Relaxed structures from a DFT study of MoI adsorbed on Mo(110) precovered with 8.0 O per nm²

They can include metastable forms and reference structures, such as a clean host or a free molecule. Learned potentials proposed many of the starting structures, and made any amorphous part.

A slab (IMo65O9), relaxed in rev-vdW-DF2 with the first 32 atoms held:
75
Lattice="10.9074 0 0 -3.6358 10.2836 0 0 0 22.5" pbc="T T F"
Mo 0 0 6
Mo 2.727 0 6
Mo 5.454 0 6
Mo 8.181 0 6
Mo -0.909 2.571 6
Mo 1.818 2.571 6
Mo 4.545 2.571 6
Mo 7.272 2.571 6
Mo -1.818 5.142 6
Mo 0.909 5.142 6
Mo 3.636 5.142 6
Mo 6.363 5.142 6
Mo -2.727 7.713 6
Mo 0 7.713 6
Mo 2.727 7.713 6
Mo 5.454 7.713 6
Mo 0.909 1.285 8.226
Mo 3.636 1.285 8.226
Mo 6.363 1.285 8.226
Mo 9.089 1.285 8.226
Mo 0 3.856 8.226
Mo 2.727 3.856 8.226
Mo 5.454 3.856 8.226
Mo 8.181 3.856 8.226
Mo -0.909 6.427 8.226
Mo 1.818 6.427 8.226
Mo 4.545 6.427 8.226
Mo 7.272 6.427 8.226
Mo -1.818 8.998 8.226
Mo 0.909 8.998 8.226
Mo 3.636 8.998 8.226
Mo 6.363 8.998 8.226
Mo 2.712 0.017 10.441
Mo 5.436 0.01 10.428
Mo 8.186 0.027 10.417
Mo 0.893 5.135 10.413
Mo -0.003 7.711 10.438
Mo -0.001 0.003 10.477
Mo 1.826 2.569 10.473
Mo 4.535 2.577 10.49
Mo 7.255 2.585 10.488
Mo 9.997 2.571 10.505
Mo 9.08 5.147 10.486
Mo 3.592 5.163 10.473
Mo 6.321 5.179 10.451
Mo 2.706 7.705 10.462
Mo 5.427 7.729 10.495
Mo 8.171 7.733 10.504
Mo 2.524 3.866 12.637
Mo 0.823 9.065 12.637
Mo 3.552 9.127 12.58
Mo 3.667 1.295 12.699
Mo 9.066 1.321 12.674
Mo 6.401 1.355 12.691
Mo -0.039 3.833 12.665
Mo 5.369 3.966 12.667
Mo 8.002 4.005 12.726
Mo -0.926 6.353 12.664
Mo 1.76 6.468 12.653
Mo 7.183 6.459 12.687
Mo -1.83 8.929 12.68
Mo 6.237 9.132 12.742
Mo 0.931 1.229 12.755
Mo 4.526 6.471 12.818
O 5.023 2.401 13.818
O -2.253 7.303 13.837
O -0.453 2.222 13.855
O 2.333 2.251 13.878
O 7.737 2.305 13.865
O -1.378 4.755 13.862
O 5.915 7.438 13.92
O -3.141 9.892 13.903
O 3.106 6.205 14.296
Mo 2.473 8.047 14.509
I 0.465 9.653 15.433

A slab (IMo65O9), relaxed in rev-vdW-DF2 with the first 32 atoms held:
75
Lattice="10.9074 0 0 -3.6358 10.2836 0 0 0 22.5" pbc="T T F"
Mo 0 0 6
Mo 2.727 0 6
Mo 5.454 0 6
Mo 8.181 0 6
Mo -0.909 2.571 6
Mo 1.818 2.571 6
Mo 4.545 2.571 6
Mo 7.272 2.571 6
Mo -1.818 5.142 6
Mo 0.909 5.142 6
Mo 3.636 5.142 6
Mo 6.363 5.142 6
Mo -2.727 7.713 6
Mo 0 7.713 6
Mo 2.727 7.713 6
Mo 5.454 7.713 6
Mo 0.909 1.285 8.226
Mo 3.636 1.285 8.226
Mo 6.363 1.285 8.226
Mo 9.089 1.285 8.226
Mo 0 3.856 8.226
Mo 2.727 3.856 8.226
Mo 5.454 3.856 8.226
Mo 8.181 3.856 8.226
Mo -0.909 6.427 8.226
Mo 1.818 6.427 8.226
Mo 4.545 6.427 8.226
Mo 7.272 6.427 8.226
Mo -1.818 8.998 8.226
Mo 0.909 8.998 8.226
Mo 3.636 8.998 8.226
Mo 6.363 8.998 8.226
Mo 2.726 0.003 10.446
Mo 5.437 0.004 10.441
Mo 8.198 0.027 10.401
Mo 0.879 5.142 10.424
Mo 6.326 5.169 10.44
Mo 2.701 7.707 10.446
Mo 0.035 0.008 10.462
Mo -0.907 2.574 10.501
Mo 1.827 2.574 10.466
Mo 4.529 2.563 10.499
Mo 7.245 2.598 10.483
Mo 3.603 5.135 10.454
Mo 9.065 5.167 10.496
Mo 0 7.733 10.472
Mo 8.162 7.741 10.507
Mo 5.431 7.752 10.477
Mo 3.64 9.152 12.543
Mo 9.111 1.371 12.633
Mo 2.524 3.845 12.641
Mo 4.437 6.401 12.616
Mo 3.714 1.23 12.714
Mo 6.41 1.369 12.667
Mo -0.037 3.843 12.678
Mo 5.366 3.925 12.711
Mo 7.977 4.009 12.721
Mo -0.982 6.343 12.671
Mo 1.758 6.39 12.654
Mo 7.123 6.481 12.719
Mo -1.8 8.936 12.712
Mo 0.843 8.982 12.699
Mo 0.946 1.207 12.752
Mo 6.252 9.142 12.783
O -0.413 2.224 13.858
O 2.365 2.228 13.855
O 5.041 2.296 13.865
O 7.789 2.29 13.851
O -1.39 4.74 13.871
O -2.305 7.304 13.86
O -3.112 9.868 13.939
O 1.37 7.707 14.313
O 4.815 9.022 14.285
Mo 3.289 7.733 14.521
I 5.482 5.84 15.182

A slab (IMo65O9), relaxed in rev-vdW-DF2 with the first 32 atoms held:
75
Lattice="10.9074 0 0 -3.6358 10.2836 0 0 0 22.5" pbc="T T F"
Mo 0 0 6
Mo 2.727 0 6
Mo 5.454 0 6
Mo 8.181 0 6
Mo -0.909 2.571 6
Mo 1.818 2.571 6
Mo 4.545 2.571 6
Mo 7.272 2.571 6
Mo -1.818 5.142 6
Mo 0.909 5.142 6
Mo 3.636 5.142 6
Mo 6.363 5.142 6
Mo -2.727 7.713 6
Mo 0 7.713 6
Mo 2.727 7.713 6
Mo 5.454 7.713 6
Mo 0.909 1.285 8.226
Mo 3.636 1.285 8.226
Mo 6.363 1.285 8.226
Mo 9.089 1.285 8.226
Mo 0 3.856 8.226
Mo 2.727 3.856 8.226
Mo 5.454 3.856 8.226
Mo 8.181 3.856 8.226
Mo -0.909 6.427 8.226
Mo 1.818 6.427 8.226
Mo 4.545 6.427 8.226
Mo 7.272 6.427 8.226
Mo -1.818 8.998 8.226
Mo 0.909 8.998 8.226
Mo 3.636 8.998 8.226
Mo 6.363 8.998 8.226
Mo -0.002 0.006 10.441
Mo 2.717 0.003 10.423
Mo 8.179 0.021 10.424
Mo 0.887 5.135 10.419
Mo 6.32 5.177 10.447
Mo 1.82 10.269 10.442
Mo 1.82 2.559 10.487
Mo 4.543 2.566 10.489
Mo 7.262 2.585 10.483
Mo 9.988 2.566 10.509
Mo 3.599 5.147 10.463
Mo 9.078 5.157 10.492
Mo -0.008 7.729 10.452
Mo 2.713 7.708 10.483
Mo 5.42 7.736 10.508
Mo 8.165 7.733 10.489
Mo 2.532 3.863 12.647
Mo 1.75 6.462 12.627
Mo 0.97 1.248 12.685
Mo 3.713 1.272 12.676
Mo 9.181 1.312 12.699
Mo 6.448 1.355 12.668
Mo -0.023 3.884 12.67
Mo 5.356 3.972 12.656
Mo 8.013 3.993 12.72
Mo -0.944 6.38 12.664
Mo 7.155 6.449 12.685
Mo -1.857 8.985 12.652
Mo 0.833 9.047 12.683
Mo 6.253 9.094 12.657
Mo 3.579 9.172 12.695
Mo 4.468 6.362 12.799
O 2.366 2.232 13.845
O 5.073 2.364 13.806
O -2.329 7.373 13.807
O 5.823 7.486 13.85
O -0.347 2.246 13.856
O 7.799 2.283 13.856
O -1.372 4.775 13.865
O 2.944 6.253 14.376
Mo 2.367 8.034 14.748
O 3.741 9.202 14.727
I 0.113 9.357 15.476

A slab (Mo64O9), relaxed in rev-vdW-DF2 with the first 32 atoms held:
73
Lattice="10.9074 0 0 -3.6358 10.2836 0 0 0 22.5" pbc="T T F"
Mo 0 0 6
Mo 2.727 0 6
Mo 5.454 0 6
Mo 8.181 0 6
Mo -0.909 2.571 6
Mo 1.818 2.571 6
Mo 4.545 2.571 6
Mo 7.272 2.571 6
Mo -1.818 5.142 6
Mo 0.909 5.142 6
Mo 3.636 5.142 6
Mo 6.363 5.142 6
Mo -2.727 7.713 6
Mo 0 7.713 6
Mo 2.727 7.713 6
Mo 5.454 7.713 6
Mo 0.909 1.285 8.226
Mo 3.636 1.285 8.226
Mo 6.363 1.285 8.226
Mo 9.089 1.285 8.226
Mo 0 3.856 8.226
Mo 2.727 3.856 8.226
Mo 5.454 3.856 8.226
Mo 8.181 3.856 8.226
Mo -0.909 6.427 8.226
Mo 1.818 6.427 8.226
Mo 4.545 6.427 8.226
Mo 7.272 6.427 8.226
Mo -1.818 8.998 8.226
Mo 0.909 8.998 8.226
Mo 3.636 8.998 8.226
Mo 6.363 8.998 8.226
Mo 2.705 0.016 10.435
Mo -0.014 7.738 10.42
Mo 1.805 10.28 10.424
Mo 4.524 10.282 10.45
Mo 10.902 0.002 10.465
Mo 1.817 2.56 10.467
Mo 4.521 2.572 10.493
Mo 7.243 2.589 10.493
Mo 9.985 2.571 10.493
Mo 0.913 5.147 10.454
Mo 3.605 5.138 10.471
Mo 6.327 5.18 10.455
Mo 9.078 5.157 10.487
Mo 2.737 7.696 10.487
Mo 5.448 7.711 10.47
Mo 8.172 7.734 10.51
Mo 0.877 9.009 12.548
Mo 5.413 3.947 12.64
Mo 1.724 6.498 12.588
Mo 3.572 9.105 12.576
Mo 0.933 1.222 12.731
Mo 3.675 1.269 12.679
Mo 6.419 1.297 12.695
Mo 9.091 1.344 12.682
Mo -0.019 3.818 12.67
Mo 8.009 4.002 12.726
Mo -0.936 6.357 12.672
Mo 7.176 6.469 12.688
Mo -1.768 8.938 12.703
Mo 6.257 9.179 12.697
Mo 2.498 3.86 12.804
Mo 4.485 6.436 12.814
O 5.046 2.361 13.789
O -2.275 7.309 13.838
O -0.421 2.209 13.874
O 2.356 2.194 13.9
O 7.745 2.292 13.863
O -1.369 4.752 13.86
O 3.022 5.52 13.856
O 5.787 7.492 13.853
O -3.127 9.863 13.883
